Relaxed structures from a DFT study of a free-standing (111) film of 4 cation layers cut from polar orthorhombic (Pca21) HfO2; polar axis c, 1×2 cell, with 1 × (O²⁻ added on the positive face and O²⁻ taken off on the negative face) per 90 Å² cell

They can include metastable forms, forms that only their symmetry keeps from distorting, and reference structures, such as a clean host or a free molecule. Many lattices were held, and may come from another functional. Learned potentials proposed many of the starting structures, and made any amorphous part.

A film (32 Hf and 64 O atoms), relaxed in r2SCAN+rVV10:
96
Lattice="7.1084 0 0 7.0753 12.638 0 0 0 25" pbc="T T F"
O 8.809 5.138 6.979
O 12.267 11.604 7.018
O 3.479 2.219 7.114
O 4.542 6.466 7.096
O 8.339 12.383 7.158
O 7.042 8.99 7.278
O 7.21 2.363 7.71
O 10.547 8.908 7.721
O 5.345 3.864 7.792
Hf 3.53 4.987 7.949
Hf 6.911 11.179 7.871
Hf 1.886 1.437 8.001
Hf 5.373 7.945 8.031
Hf 5.179 1.817 8.097
Hf 7.391 4.468 8.135
Hf 8.654 8.196 8.321
Hf 10.856 10.888 8.296
O 7.013 6.63 8.594
O 3.557 0.26 8.789
O 8.763 10.358 8.874
O 9.155 3.663 9.043
O 12.572 10.004 9.018
O 6.404 0.097 9.194
O 9.682 6.627 9.198
O 4.543 5.202 9.726
O 4.579 2.214 9.994
O 1.591 1.322 10.075
O 5.122 7.724 10.072
O 7.937 8.44 10.18
O 7.1 4.546 10.276
O 10.739 10.932 10.433
Hf 6.919 6.693 10.783
Hf 3.461 0.46 10.868
Hf 8.733 3.294 11.05
Hf 8.891 10.046 11.03
Hf 7.09 0.25 11.121
Hf 5.232 3.816 11.066
Hf 10.616 6.475 11.051
Hf 12.348 9.611 11.092
O 6.903 10.81 11.165
O 6.882 2.283 11.623
O 3.177 4.486 11.591
O 10.427 8.597 11.61
O 8.959 12.053 11.806
O 5.124 0.195 11.948
O 8.589 6.488 11.891
O 5.5 5.743 11.975
O 2.795 1.969 12.201
O 6.325 8.296 12.247
O 8.048 4.007 12.981
O 11.701 10.347 12.991
O 5.074 3.396 13.088
O 8.679 9.726 13.085
O 7.145 0.253 13.376
O 10.729 6.629 13.36
Hf 6.924 2.439 13.751
Hf 8.875 5.664 13.817
Hf 10.531 8.739 13.759
Hf 5.178 5.338 14.046
Hf 8.731 11.656 14
Hf 12.388 11.999 13.971
O 3.352 0.138 14.1
Hf 3.455 2.277 14.108
Hf 7.102 8.514 14.097
O 6.89 6.446 14.169
O 3.295 4.313 14.63
O 6.831 10.561 14.606
O 5.344 1.491 14.82
O 8.969 7.75 14.756
O 1.447 2.013 14.857
O 5.104 8.379 14.9
O 6.422 3.963 15.13
O 10.049 10.337 15.137
O 8.62 5.472 15.891
O 8.211 12.224 15.882
O 4.716 5.908 16.072
O 12.305 11.895 16.108
O 3.399 2.341 16.271
O 7.182 8.649 16.338
Hf 6.971 10.686 16.724
Hf 1.612 1.327 16.832
Hf 3.267 4.451 16.821
Hf 5.271 7.806 16.83
Hf 4.995 1.197 16.881
Hf 8.751 7.217 16.908
Hf 6.821 4.512 16.995
Hf 10.49 10.64 17.048
O 10.415 8.429 17.097
O 8.446 3.38 17.439
O 3.299 0.168 17.588
O 6.844 1.082 17.579
O 5.137 3.568 17.57
O 6.828 6.493 17.629
O 12.392 9.847 17.635
O 8.641 10.472 17.794
O 9.831 5.93 18.021

A film (32 Hf and 64 O atoms), relaxed in r2SCAN+rVV10:
96
Lattice="7.1084 0 0 7.0753 12.638 0 0 0 25.2" pbc="T T F"
O 5.442 4.575 6.989
O 0.978 0.015 7.338
O 8.675 5.526 7.328
O 6.883 9.153 7.396
O 12.153 11.994 7.431
O 3.586 2.41 7.481
O 3.917 6.749 7.548
Hf 3.62 4.721 7.932
O 10.345 9.051 8.022
Hf 6.952 11.15 8.1
O 6.875 2.463 8.157
Hf 6.946 4.61 8.22
Hf 8.975 7.399 8.23
Hf 5.322 8.09 8.241
Hf 5.141 1.311 8.319
Hf 1.788 1.628 8.274
Hf 10.713 10.948 8.595
O 6.871 6.695 8.728
O 3.326 0.311 9.019
O 9.114 3.613 9.068
O 12.485 10.013 9.205
O 8.629 10.852 9.247
O 4.941 4.71 9.429
O 6.301 0.002 9.539
O 9.674 6.3 9.667
O 8.149 8.368 10.119
O 4.604 2.07 10.213
O 1.512 1.38 10.295
O 5.092 7.696 10.263
O 7.184 4.621 10.483
O 10.71 10.924 10.676
Hf 7.035 6.761 10.931
Hf 3.419 0.493 11.13
Hf 8.752 3.363 11.135
Hf 8.804 9.983 11.14
Hf 5.314 3.733 11.181
Hf 12.311 9.618 11.301
Hf 7.083 0.241 11.375
Hf 10.677 6.522 11.384
O 6.869 10.772 11.422
O 3.308 4.464 11.532
O 6.881 2.311 11.816
O 10.45 8.591 11.867
O 5.48 5.745 12.045
O 8.924 12.069 12.034
O 5.099 0.187 12.195
O 8.634 6.536 12.16
O 2.775 2.014 12.396
O 6.431 8.3 12.354
O 8.121 4.026 13.137
O 11.732 10.331 13.209
O 5.082 3.418 13.265
O 8.684 9.738 13.27
O 7.134 0.278 13.597
O 10.74 6.61 13.587
Hf 6.945 2.47 13.928
Hf 10.517 8.771 13.985
Hf 8.849 5.673 14.052
Hf 5.19 5.33 14.208
Hf 8.726 11.663 14.178
Hf 12.381 12.013 14.179
O 3.348 0.157 14.303
Hf 3.46 2.293 14.295
O 6.876 6.462 14.321
Hf 7.115 8.537 14.264
O 3.3 4.326 14.826
O 6.842 10.572 14.802
O 5.353 1.522 15.018
O 1.452 2.035 15.049
O 8.958 7.767 14.961
O 5.121 8.38 15.071
O 6.464 3.994 15.3
O 10.062 10.366 15.329
O 8.616 5.506 16.109
O 8.215 12.237 16.08
O 4.756 5.901 16.251
O 12.317 11.913 16.314
O 3.4 2.359 16.467
O 7.185 8.66 16.523
Hf 6.983 10.698 16.916
Hf 1.615 1.343 17.018
Hf 3.28 4.466 17.014
Hf 5.284 7.813 17.008
Hf 5.003 1.222 17.072
Hf 8.761 7.248 17.121
Hf 6.823 4.538 17.182
Hf 10.506 10.668 17.243
O 10.432 8.445 17.261
O 8.451 3.409 17.625
O 3.304 0.183 17.778
O 6.85 1.111 17.775
O 5.146 3.579 17.751
O 6.836 6.514 17.837
O 12.401 9.858 17.824
O 8.657 10.466 17.983
O 9.868 5.96 18.211

A film (32 Hf and 64 O atoms), relaxed in r2SCAN+rVV10:
96
Lattice="7.1084 0 0 7.0753 12.638 0 0 0 25.3" pbc="T T F"
O 8.154 3.368 7.007
O 4.622 6.337 7.342
O 0.846 0.139 7.459
O 8.777 5.904 7.455
O 12.167 11.943 7.474
O 7.077 8.874 7.607
O 3.675 2.625 7.675
O 10.455 8.878 8.028
Hf 3.424 4.887 8.118
Hf 1.648 1.867 8.165
Hf 6.937 11.24 8.244
Hf 5.358 7.906 8.31
Hf 7.282 4.515 8.434
Hf 8.701 7.713 8.369
Hf 5.053 1.344 8.464
Hf 10.765 10.89 8.621
O 6.687 2.503 8.75
O 3.331 0.257 9.042
O 6.924 6.588 8.986
O 12.519 9.977 9.224
O 8.685 10.716 9.21
O 9.066 3.812 9.299
O 5.071 4.557 9.28
O 9.988 6.444 9.547
O 13.348 12.579 9.644
O 1.528 1.42 10.337
O 8.161 8.342 10.305
O 4.497 2.041 10.356
O 5.134 7.712 10.362
O 7.203 4.626 10.681
O 10.725 10.906 10.713
Hf 3.385 0.472 11.148
Hf 6.988 6.735 11.107
Hf 5.322 3.723 11.158
Hf 8.844 10.005 11.238
Hf 8.758 3.32 11.311
Hf 12.334 9.624 11.349
Hf 10.666 6.542 11.429
Hf 7.086 0.269 11.45
O 3.336 4.472 11.514
O 6.899 10.761 11.454
O 6.861 2.303 11.915
O 10.456 8.602 11.938
O 5.427 5.735 12.098
O 8.917 12.054 12.093
O 8.675 6.496 12.209
O 5.085 0.162 12.254
O 2.751 1.977 12.507
O 6.399 8.31 12.473
O 5.071 3.42 13.314
O 8.157 4.005 13.261
O 8.685 9.734 13.345
O 11.73 10.327 13.274
O 7.133 0.271 13.664
O 10.746 6.615 13.679
Hf 6.924 2.466 14.018
Hf 8.866 5.683 14.145
Hf 10.529 8.768 14.059
Hf 12.369 12.009 14.231
Hf 5.18 5.313 14.275
Hf 8.722 11.663 14.264
O 3.343 0.148 14.394
Hf 3.457 2.29 14.375
O 6.88 6.445 14.353
Hf 7.111 8.538 14.36
O 3.304 4.324 14.915
O 6.84 10.57 14.878
O 8.956 7.763 15.038
O 5.345 1.515 15.093
O 1.44 2.024 15.138
O 5.12 8.382 15.162
O 6.445 3.988 15.383
O 10.056 10.355 15.406
O 8.606 5.504 16.19
O 8.209 12.23 16.161
O 4.761 5.898 16.33
O 12.309 11.903 16.385
O 3.399 2.353 16.552
O 7.18 8.652 16.605
Hf 6.975 10.694 16.994
Hf 4.994 1.198 17.145
Hf 1.606 1.343 17.098
Hf 3.285 4.46 17.101
Hf 5.277 7.807 17.096
Hf 8.757 7.243 17.208
Hf 6.814 4.537 17.264
O 10.426 8.441 17.346
Hf 10.499 10.661 17.32
O 8.444 3.406 17.706
O 5.135 3.593 17.843
O 3.296 0.171 17.857
O 6.839 1.106 17.852
O 6.834 6.512 17.925
O 12.394 9.855 17.906
O 8.648 10.459 18.06
O 9.868 5.957 18.293
